Relaxed crystal structures

CsAg5Te4 (P2/c), relaxed in r2SCAN:
{"group": "P2/c", "cell": {"a": 10.985, "b": 4.862, "c": 15.428, "beta": 134.27}, "sites": [["Cs", "2e", 0, 0.1772, 0.25], ["Ag", "2f", 0.5, 0.4962, 0.25], ["Ag", "4g", 0.1596, 0.1527, 0.5936], ["Ag", "4g", 0.475, 0.1522, 0.0691], ["Te", "4g", 0.1876, 0.3321, 0.0172], ["Te", "4g", 0.3438, 0.3302, 0.8301]]}
